Relaxed structures from a DFT study of interstitial H at the threading screw (c-type) dislocation in GaN (P63mc)

They can include metastable forms and reference structures, such as a clean host or a free molecule. Learned potentials proposed many of the starting structures, and made any amorphous part.

The defect in the dipole's cell (Ga336HN336, charge +1), relaxed in r2SCAN:
673
Lattice="17.5781 -19.2567 2.5678 20.6375 19.2567 -2.5087 0 0 10.3674" pbc="T T T"
N 15.378 13.303 -1.396
N 16.965 10.536 -1.339
N 23.311 10.565 -1.299
N 24.895 13.332 -1.294
N 20.137 10.554 -1.242
N 18.546 13.313 -1.195
N 21.722 13.325 -1.165
N 20.118 16.084 -0.961
N 23.294 16.094 -1
Ga 13.748 8.699 -0.917
Ga 26.504 8.755 -0.869
Ga 15.344 11.453 -0.802
Ga 15.339 5.95 -0.656
Ga 16.936 8.704 -0.682
Ga 23.318 8.736 -0.655
Ga 24.919 11.486 -0.728
Ga 24.895 6.002 -0.647
Ga 20.128 8.721 -0.592
Ga 18.533 11.46 -0.621
Ga 21.727 11.474 -0.596
Ga 16.935 14.207 -0.582
Ga 18.531 5.966 -0.501
Ga 21.717 5.984 -0.496
Ga 20.127 14.213 -0.468
Ga 23.321 14.225 -0.514
N 4.256 3.242 -0.263
Ga 16.942 3.213 -0.321
Ga 20.12 3.227 -0.263
Ga 23.275 3.247 -0.314
Ga 18.521 16.955 -0.26
Ga 21.708 16.965 -0.238
N 32.793 3.211 -0.051
Ga 12.196 0.461 0.018
Ga 15.379 0.465 -0.006
Ga 18.557 0.468 0.013
Ga 21.719 0.479 0.032
Ga 24.851 0.5 0.028
N 7.5 3.231 0.051
N 9.265 0.387 0.23
Ga 2.642 2.289 0.216
Ga 5.834 2.287 0.343
Ga 34.468 2.257 0.344
Ga 23.371 -2.272 0.399
N 28.244 -3.166 0.5
Ga 13.823 -2.285 0.481
N 9.055 5.952 0.498
N 31.212 5.96 0.487
Ga 26.548 -2.254 0.642
Ga 31.227 2.26 0.591
N 10.621 8.706 0.694
N 29.655 8.73 0.749
Ga 24.975 -5.024 0.793
N 8.948 -3.147 0.772
N 10.741 3.214 0.804
N 29.515 3.24 0.827
Ga 32.874 5.026 0.824
N 7.431 -5.926 0.919
Ga 12.244 -5.023 0.906
Ga 10.634 -2.244 0.935
Ga 9.053 2.384 0.867
Ga 7.397 5.032 0.866
N 12.221 5.946 0.971
N 28.056 5.98 0.973
N 13.791 8.698 1.039
Ga 10.654 -7.768 1.142
Ga 26.568 -7.785 1.083
N 31.372 -3.162 1.145
Ga 8.987 7.779 1.147
N 26.479 8.738 1.084
Ga 28.149 -5.005 1.195
N 15.39 11.442 1.151
N 24.897 11.499 1.227
N 5.815 -3.165 1.309
N 15.369 5.921 1.301
N 24.893 5.961 1.305
N 16.961 8.688 1.272
N 23.309 8.724 1.298
N 18.552 11.463 1.332
Ga 29.738 -7.791 1.446
Ga 9.065 -4.983 1.361
N 13.797 3.137 1.439
N 26.456 3.179 1.393
Ga 10.583 5.023 1.388
Ga 29.713 5.084 1.414
N 20.134 8.708 1.361
N 21.724 11.481 1.357
N 16.978 14.22 1.371
N 23.309 14.253 1.44
Ga 7.479 -7.765 1.503
N 34.52 -3.171 1.503
Ga 29.725 -2.214 1.545
N 18.546 5.935 1.453
N 21.722 5.951 1.458
Ga 12.162 7.786 1.536
N 20.139 14.236 1.485
N 16.965 3.166 1.636
N 23.31 3.188 1.641
Ga 28.107 7.831 1.575
Ga 13.755 10.535 1.646
Ga 31.325 -5.038 1.681
N 7.164 -0.373 1.655
N 20.14 3.181 1.692
Ga 26.519 10.579 1.725
N 18.553 16.991 1.694
N 21.718 17.001 1.716
Ga 5.877 -5.028 1.782
N 1.028 -0.41 1.836
N 4.168 -0.391 1.794
N 32.878 -0.379 1.829
N 28.228 0.364 1.76
Ga 15.343 7.782 1.841
Ga 15.37 13.254 1.835
Ga 7.399 -2.253 1.883
N 36.072 -0.412 1.894
Ga 28.067 2.286 1.936
Ga 13.748 5.026 1.869
Ga 26.509 5.067 1.86
Ga 24.921 7.821 1.868
Ga 16.948 10.526 1.891
Ga 23.33 10.565 1.932
Ga 24.929 13.324 1.935
N 12.249 0.288 1.974
N 15.41 0.394 1.95
N 18.582 0.418 1.969
N 21.765 0.426 1.989
N 24.964 0.417 1.989
Ga 18.538 7.792 2.002
Ga 21.73 7.809 2.012
Ga 20.137 10.548 1.989
Ga 18.545 13.284 2.034
Ga 32.905 -2.299 2.128
N 29.535 -0.277 2.06
Ga 12.227 2.217 2.052
Ga 16.942 5.042 2.103
Ga 23.32 5.065 2.109
Ga 21.735 13.304 2.064
N 18.619 -16.021 2.231
Ga 4.252 -2.278 2.179
N 2.629 2.351 2.171
Ga 20.133 5.053 2.175
Ga 23.327 16.059 2.227
N 15.403 -16.027 2.273
N 17.014 -2.339 2.28
N 20.205 -2.327 2.27
Ga 8.806 0.342 2.302
Ga 15.374 2.286 2.32
Ga 24.9 2.313 2.325
N 34.47 2.343 2.291
N 5.811 2.38 2.292
Ga 20.135 16.04 2.267
N 13.835 -2.364 2.432
N 23.407 -2.323 2.358
Ga 18.55 2.299 2.406
Ga 21.728 2.308 2.416
N 17.005 -13.289 2.484
N 20.218 -13.283 2.497
N 18.612 -5.073 2.486
N 21.811 -5.064 2.539
N 13.789 -13.293 2.63
N 18.611 -10.549 2.597
N 17.011 -7.815 2.626
N 20.214 -7.808 2.614
N 15.417 -5.083 2.582
N 26.638 -2.342 2.617
Ga 34.493 0.442 2.65
Ga 2.608 0.463 2.574
Ga 5.721 0.475 2.575
Ga 31.375 0.541 2.631
Ga 37.665 0.453 2.643
N 31.265 2.421 2.597
N 23.43 -13.287 2.683
N 15.403 -10.555 2.674
N 21.819 -10.545 2.678
N 25.008 -5.051 2.748
Ga 16.998 -0.456 2.704
Ga 20.171 -0.448 2.714
Ga 17.027 -16.975 2.777
N 13.812 -7.82 2.791
N 23.415 -7.801 2.756
Ga 13.842 -0.461 2.752
Ga 23.353 -0.438 2.752
Ga 26.553 -0.441 2.788
N 8.968 2.267 2.822
N 7.426 5.06 2.819
N 32.852 5.099 2.773
N 12.198 -10.543 2.907
N 25.019 -10.549 2.913
N 12.232 -5.094 2.858
N 10.679 -2.424 2.894
Ga 18.615 -14.22 3.042
N 26.604 -7.796 3.039
Ga 18.611 -3.204 2.982
Ga 21.795 -3.194 3.024
Ga 4.212 3.214 2.963
Ga 15.424 -14.227 3.101
Ga 21.799 -14.219 3.135
N 10.61 -7.774 3.099
Ga 15.441 -3.213 3.067
Ga 10.716 -0.537 3.103
Ga 32.92 3.214 3.145
N 9.034 7.768 3.105
Ga 17.021 -11.471 3.225
Ga 20.206 -11.465 3.23
Ga 17.026 -5.963 3.202
Ga 20.206 -5.954 3.183
N 28.201 -5.06 3.153
Ga 24.991 -3.175 3.205
Ga 15.432 -8.721 3.336
Ga 18.615 -8.714 3.251
Ga 21.798 -8.708 3.32
Ga 23.388 -5.946 3.316
N 9.012 -4.993 3.322
Ga 7.383 3.18 3.263
N 10.629 4.97 3.35
N 29.636 5.055 3.347
Ga 13.832 -11.47 3.378
Ga 23.388 -11.467 3.397
N 29.785 -7.798 3.403
Ga 13.853 -5.976 3.381
Ga 12.302 -3.242 3.362
Ga 24.976 -8.712 3.538
N 7.434 -7.755 3.46
N 29.926 -2.477 3.489
N 12.205 7.753 3.494
N 28.066 7.805 3.528
Ga 12.242 -8.704 3.569
Ga 26.556 -5.953 3.612
N 31.415 -5.086 3.63
N 13.79 10.529 3.602
Ga 10.655 -11.46 3.688
Ga 10.657 -5.932 3.725
N 5.846 -4.981 3.74
Ga 28.19 -3.238 3.725
Ga 8.982 5.926 3.722
Ga 31.316 5.958 3.721
N 26.487 10.569 3.68
N 7.432 -2.173 3.842
N 13.795 4.985 3.826
N 26.462 5.051 3.81
N 15.376 7.764 3.796
N 24.894 7.806 3.821
N 16.965 10.535 3.844
N 15.379 13.3 3.788
Ga 9.066 -8.688 3.908
Ga 28.15 -8.715 3.87
N 27.962 2.275 3.869
Ga 29.619 3.237 3.935
Ga 10.573 8.699 3.922
N 20.139 10.551 3.942
N 23.312 10.564 3.885
N 24.896 13.33 3.891
Ga 29.749 -5.972 4.036
Ga 9.082 -3.165 3.976
N 12.243 2.174 3.997
Ga 10.567 3.137 3.997
N 18.551 7.78 3.955
N 21.723 7.796 3.965
Ga 29.708 8.727 3.977
N 18.55 13.308 3.988
N 21.724 13.323 4.019
Ga 7.48 -5.926 4.147
N 32.993 -2.281 4.077
N 4.259 -2.233 4.134
Ga 29.729 -0.691 4.111
N 16.964 5.012 4.057
N 20.136 5.028 4.128
N 23.303 5.042 4.061
Ga 12.153 5.931 4.198
Ga 28.095 5.995 4.201
N 20.123 16.08 4.222
N 23.297 16.092 4.184
N 15.381 2.245 4.274
N 24.869 2.288 4.274
Ga 13.748 8.698 4.267
Ga 26.513 8.741 4.313
Ga 31.392 -3.309 4.393
N 18.554 2.264 4.36
N 21.721 2.276 4.369
Ga 15.345 11.45 4.382
Ga 5.9 -3.174 4.535
N 2.654 0.502 4.527
N 5.855 0.536 4.507
Ga 15.34 5.949 4.528
Ga 24.91 5.996 4.534
Ga 16.937 8.703 4.502
Ga 23.322 8.733 4.528
Ga 24.922 11.482 4.456
N 31.352 0.387 4.586
N 34.515 0.479 4.603
N 37.687 0.491 4.596
Ga 26.488 3.266 4.615
Ga 20.13 8.719 4.592
Ga 18.535 11.457 4.564
Ga 21.728 11.472 4.588
Ga 16.939 14.198 4.604
N 17.021 -16.917 4.732
Ga 34.535 -3.242 4.728
N 13.776 -0.511 4.708
N 16.975 -0.493 4.658
N 20.156 -0.483 4.667
N 23.313 -0.478 4.704
N 26.407 -0.474 4.744
Ga 13.74 3.199 4.662
Ga 18.534 5.965 4.683
Ga 21.722 5.982 4.688
Ga 20.129 14.21 4.716
Ga 23.322 14.223 4.67
N 18.599 -3.228 4.936
Ga 7.511 -0.403 4.894
N 4.261 3.243 4.92
Ga 16.946 3.213 4.863
Ga 20.132 3.226 4.92
Ga 23.308 3.247 4.866
Ga 18.527 16.949 4.925
Ga 21.71 16.963 4.946
N 18.611 -14.173 4.996
N 15.392 -3.235 5.023
N 21.804 -3.223 4.98
Ga 32.937 -0.542 5.038
Ga 4.266 -0.449 5.029
Ga 28.016 0.506 4.96
N 15.411 -14.177 5.055
N 21.807 -14.165 5.089
N 20.213 -5.964 5.138
Ga 1.069 -0.463 5.065
Ga 36.106 -0.48 5.119
N 10.466 -0.408 5.083
N 32.885 3.227 5.082
N 17.01 -11.441 5.178
N 20.213 -11.436 5.183
N 18.612 -8.703 5.204
N 17.006 -5.968 5.156
N 25.016 -3.216 5.165
Ga 12.197 0.46 5.202
Ga 15.381 0.466 5.178
Ga 18.561 0.469 5.197
Ga 21.729 0.481 5.215
Ga 24.874 0.511 5.203
N 7.503 3.232 5.234
N 13.808 -11.44 5.333
N 15.406 -8.705 5.29
N 21.818 -8.703 5.274
N 13.796 -5.965 5.337
N 23.42 -5.962 5.272
N 12.167 -3.209 5.325
N 23.415 -11.447 5.351
N 9.267 0.388 5.414
Ga 2.649 2.289 5.399
Ga 15.442 -16.057 5.497
Ga 18.617 -16.048 5.458
N 12.2 -8.703 5.525
N 25.019 -8.715 5.494
Ga 17.005 -2.286 5.51
Ga 20.19 -2.281 5.497
Ga 5.837 2.287 5.527
Ga 34.508 2.26 5.516
N 10.609 -11.463 5.646
N 26.621 -5.955 5.572
Ga 23.376 -2.267 5.583
Ga 31.384 2.136 5.589
Ga 17.022 -13.3 5.713
Ga 20.202 -13.294 5.727
N 10.591 -5.937 5.685
Ga 18.61 -5.037 5.716
N 28.247 -3.169 5.683
Ga 13.824 -2.285 5.664
N 9.056 5.952 5.681
N 31.242 5.956 5.678
Ga 18.613 -10.543 5.827
N 28.199 -8.726 5.827
Ga 20.206 -7.788 5.844
Ga 15.426 -5.039 5.813
Ga 21.796 -5.031 5.768
Ga 26.557 -2.246 5.822
Ga 13.845 -13.297 5.86
Ga 23.383 -13.301 5.909
Ga 15.431 -10.545 5.904
Ga 21.798 -10.542 5.907
N 9.021 -8.7 5.864
Ga 17.021 -7.791 5.856
N 29.668 3.162 5.9
N 10.621 8.707 5.878
N 29.664 8.726 5.933
Ga 13.836 -7.791 6.022
Ga 23.391 -7.787 5.985
N 29.791 -5.953 5.993
Ga 24.977 -5.021 5.976
N 8.949 -3.147 5.956
N 10.743 3.215 5.988
Ga 7.399 5.032 6.05
Ga 32.892 5.002 6.003
Ga 24.982 -10.553 6.141
Ga 12.246 -10.541 6.135
N 7.431 -5.926 6.103
Ga 12.245 -5.023 6.09
Ga 10.634 -2.244 6.118
Ga 9.055 2.385 6.051
N 12.222 5.946 6.155
N 28.077 5.956 6.155
N 13.792 8.699 6.222
Ga 10.653 -7.767 6.326
Ga 26.568 -7.785 6.266
N 31.377 -3.167 6.327
Ga 8.988 7.779 6.331
N 26.487 8.729 6.267
N 15.39 11.444 6.335
Ga 28.149 -5.006 6.379
N 24.899 11.496 6.41
Ga 9.065 -4.983 6.545
N 5.816 -3.165 6.493
Ga 29.726 5.003 6.499
N 15.37 5.921 6.485
N 24.905 5.955 6.491
N 16.962 8.689 6.456
N 20.136 8.708 6.545
N 23.313 8.721 6.482
N 18.551 11.466 6.517
N 21.724 11.481 6.541
Ga 29.738 -7.793 6.63
N 13.799 3.137 6.623
N 26.511 3.176 6.571
Ga 10.584 5.024 6.572
N 18.548 5.935 6.637
N 21.726 5.949 6.642
N 16.974 14.229 6.558
N 23.309 14.253 6.624
Ga 7.479 -7.766 6.687
N 34.532 -3.185 6.685
Ga 29.727 -2.224 6.729
Ga 12.163 7.787 6.72
Ga 28.119 7.812 6.739
N 20.137 14.238 6.669
N 7.166 -0.373 6.838
N 16.967 3.166 6.82
N 23.327 3.186 6.822
Ga 13.756 10.536 6.83
Ga 31.326 -5.042 6.865
N 28.254 0.378 6.935
N 20.147 3.181 6.875
Ga 26.523 10.572 6.905
N 18.546 16.995 6.878
N 21.714 17.002 6.9
Ga 5.877 -5.029 6.966
N 1.035 -0.412 7.02
N 4.171 -0.392 6.978
N 32.92 -0.423 7.005
Ga 26.526 5.06 7.035
Ga 15.344 7.783 7.024
Ga 24.926 7.817 7.048
Ga 15.368 13.257 7.02
Ga 7.399 -2.253 7.067
N 36.087 -0.42 7.076
N 15.411 0.394 7.134
Ga 28.147 2.3 7.068
Ga 13.749 5.027 7.053
Ga 16.948 10.528 7.075
Ga 23.331 10.564 7.115
Ga 24.929 13.322 7.118
N 29.543 -0.288 7.243
N 12.25 0.288 7.157
N 18.585 0.418 7.152
N 21.77 0.426 7.172
N 24.974 0.415 7.167
Ga 12.228 2.218 7.236
Ga 18.539 7.792 7.185
Ga 21.732 7.808 7.195
Ga 20.137 10.549 7.173
Ga 18.542 13.289 7.218
Ga 21.733 13.304 7.248
Ga 32.92 -2.326 7.32
Ga 16.944 5.042 7.286
Ga 23.327 5.063 7.289
N 18.631 -16.019 7.413
Ga 4.253 -2.279 7.363
N 2.637 2.351 7.355
Ga 20.136 5.053 7.358
Ga 23.324 16.059 7.411
N 15.434 -16.026 7.452
N 17.015 -2.338 7.464
N 20.206 -2.326 7.453
N 23.41 -2.321 7.541
Ga 8.808 0.342 7.486
Ga 15.375 2.287 7.504
Ga 24.924 2.31 7.488
N 31.591 2.264 7.514
N 34.524 2.331 7.478
N 5.815 2.38 7.476
Ga 20.129 16.043 7.451
N 13.836 -2.364 7.616
Ga 18.554 2.299 7.589
Ga 21.737 2.308 7.597
N 17.012 -13.287 7.668
N 20.221 -13.282 7.681
N 18.613 -5.072 7.669
N 21.812 -5.063 7.722
H 30.72 2.745 7.697
N 13.799 -13.293 7.819
N 18.613 -10.548 7.78
N 17.012 -7.814 7.809
N 20.215 -7.807 7.798
N 15.418 -5.083 7.766
N 26.644 -2.336 7.799
Ga 31.395 0.433 7.794
Ga 34.51 0.43 7.833
Ga 37.673 0.45 7.827
Ga 2.611 0.462 7.758
Ga 5.723 0.475 7.758
N 23.432 -13.287 7.867
N 15.406 -10.554 7.858
N 21.82 -10.544 7.861
N 23.416 -7.799 7.939
N 25.01 -5.049 7.931
Ga 13.843 -0.461 7.936
Ga 17 -0.455 7.887
Ga 20.174 -0.447 7.897
Ga 23.359 -0.435 7.934
Ga 17.044 -16.975 7.959
N 13.812 -7.82 7.975
N 12.232 -5.094 8.042
Ga 26.563 -0.432 7.968
N 8.969 2.268 8.006
N 7.427 5.061 8.003
N 32.853 5.064 7.968
N 12.201 -10.543 8.092
N 25.02 -10.548 8.097
N 10.679 -2.425 8.078
Ga 4.216 3.214 8.147
Ga 18.619 -14.22 8.226
N 26.604 -7.795 8.222
Ga 18.612 -3.204 8.165
Ga 21.797 -3.193 8.207
Ga 15.434 -14.227 8.283
Ga 21.802 -14.219 8.319
N 10.611 -7.774 8.283
N 28.202 -5.057 8.338
Ga 15.441 -3.213 8.25
Ga 10.717 -0.537 8.287
N 9.034 7.768 8.289
Ga 17.023 -11.47 8.408
Ga 20.208 -11.465 8.414
Ga 18.616 -8.713 8.435
Ga 17.027 -5.963 8.386
Ga 20.207 -5.953 8.367
Ga 24.995 -3.17 8.387
Ga 7.385 3.18 8.447
Ga 33.009 3.197 8.366
Ga 15.433 -8.721 8.52
Ga 21.799 -8.707 8.504
Ga 23.389 -5.944 8.499
N 9.012 -4.994 8.506
Ga 12.302 -3.242 8.546
N 10.629 4.971 8.534
N 29.614 5.023 8.488
Ga 13.835 -11.471 8.559
Ga 23.389 -11.467 8.58
N 7.436 -7.757 8.644
N 29.786 -7.796 8.587
Ga 13.854 -5.976 8.565
Ga 24.976 -8.711 8.722
N 29.923 -2.468 8.676
N 12.205 7.753 8.678
N 28.06 7.825 8.699
Ga 12.242 -8.706 8.752
Ga 26.557 -5.952 8.796
N 31.414 -5.082 8.814
N 13.79 10.53 8.785
Ga 10.66 -11.47 8.874
Ga 10.657 -5.933 8.909
N 5.846 -4.982 8.924
Ga 28.189 -3.234 8.909
Ga 8.982 5.926 8.906
Ga 31.299 5.93 8.899
N 26.485 10.575 8.861
N 7.431 -2.173 9.025
N 27.857 2.231 9.041
N 13.795 4.985 9.01
N 26.454 5.044 9
N 15.375 7.765 8.98
N 24.892 7.808 9.004
Ga 9.068 -8.691 9.09
Ga 28.15 -8.714 9.054
N 18.55 7.781 9.138
N 21.721 7.797 9.148
Ga 10.573 8.699 9.106
Ga 29.749 -5.97 9.219
Ga 9.081 -3.165 9.16
N 12.242 2.174 9.181
Ga 10.567 3.137 9.181
N 16.963 5.012 9.24
N 23.296 5.041 9.243
Ga 29.711 8.729 9.16
Ga 7.48 -5.928 9.33
N 32.977 -2.259 9.272
N 4.257 -2.233 9.319
Ga 29.712 -0.675 9.3
N 20.133 5.028 9.311
N 24.81 2.266 9.442
Ga 29.149 3.483 9.419
Ga 12.153 5.932 9.382
Ga 28.051 6.057 9.393
N 15.378 2.245 9.457
N 18.547 2.263 9.543
N 21.701 2.272 9.549
Ga 31.386 -3.303 9.579
Ga 5.898 -3.174 9.718
N 2.648 0.502 9.711
N 5.852 0.536 9.691
N 16.972 -0.494 9.842
N 31.297 0.459 9.765
N 34.492 0.484 9.788
N 37.675 0.492 9.782
Ga 13.738 3.199 9.845
Ga 26.375 3.254 9.818
N 17.042 -16.921 9.915
Ga 34.522 -3.226 9.915
N 13.775 -0.512 9.892
N 20.149 -0.486 9.85
N 23.297 -0.485 9.887
N 26.377 -0.487 9.927
N 18.596 -3.23 10.12
Ga 7.509 -0.403 10.078
N 15.415 -14.18 10.24
N 18.613 -14.173 10.181
N 15.391 -3.236 10.206
N 21.8 -3.226 10.164
Ga 1.062 -0.461 10.249
Ga 32.883 -0.487 10.23
Ga 4.262 -0.448 10.212
Ga 27.981 0.476 10.171
N 21.809 -14.165 10.273
N 17.005 -5.97 10.34
N 20.211 -5.965 10.321
N 25.01 -3.221 10.347
Ga 36.089 -0.475 10.304
N 10.465 -0.408 10.267
N 17.01 -11.441 10.362
N 20.213 -11.436 10.367
N 18.611 -8.703 10.388
N 13.805 -11.445 10.515
N 23.415 -11.447 10.534
N 15.405 -8.708 10.474
N 21.817 -8.703 10.458
N 13.795 -5.968 10.521
N 23.419 -5.964 10.455
N 12.166 -3.209 10.509
Ga 18.628 -16.048 10.644
Ga 15.472 -16.06 10.684
N 12.197 -8.71 10.709
N 25.019 -8.715 10.678
Ga 17.003 -2.287 10.693
Ga 20.187 -2.283 10.681
N 10.604 -11.484 10.833
N 26.62 -5.954 10.755
Ga 17.024 -13.299 10.897
Ga 20.204 -13.293 10.911
N 10.591 -5.938 10.868
Ga 18.609 -5.038 10.899
Ga 13.846 -13.3 11.041
Ga 18.613 -10.544 11.011
N 9.022 -8.701 11.047
N 28.199 -8.725 11.011
Ga 17.02 -7.793 11.04
Ga 20.205 -7.789 11.028
Ga 15.425 -5.041 10.996
Ga 21.794 -5.033 10.952
Ga 23.383 -13.3 11.093
Ga 15.429 -10.548 11.088
Ga 21.797 -10.542 11.091
Ga 13.834 -7.794 11.205
Ga 23.391 -7.788 11.168
N 29.791 -5.951 11.176
Ga 12.242 -10.55 11.318
Ga 24.982 -10.553 11.325
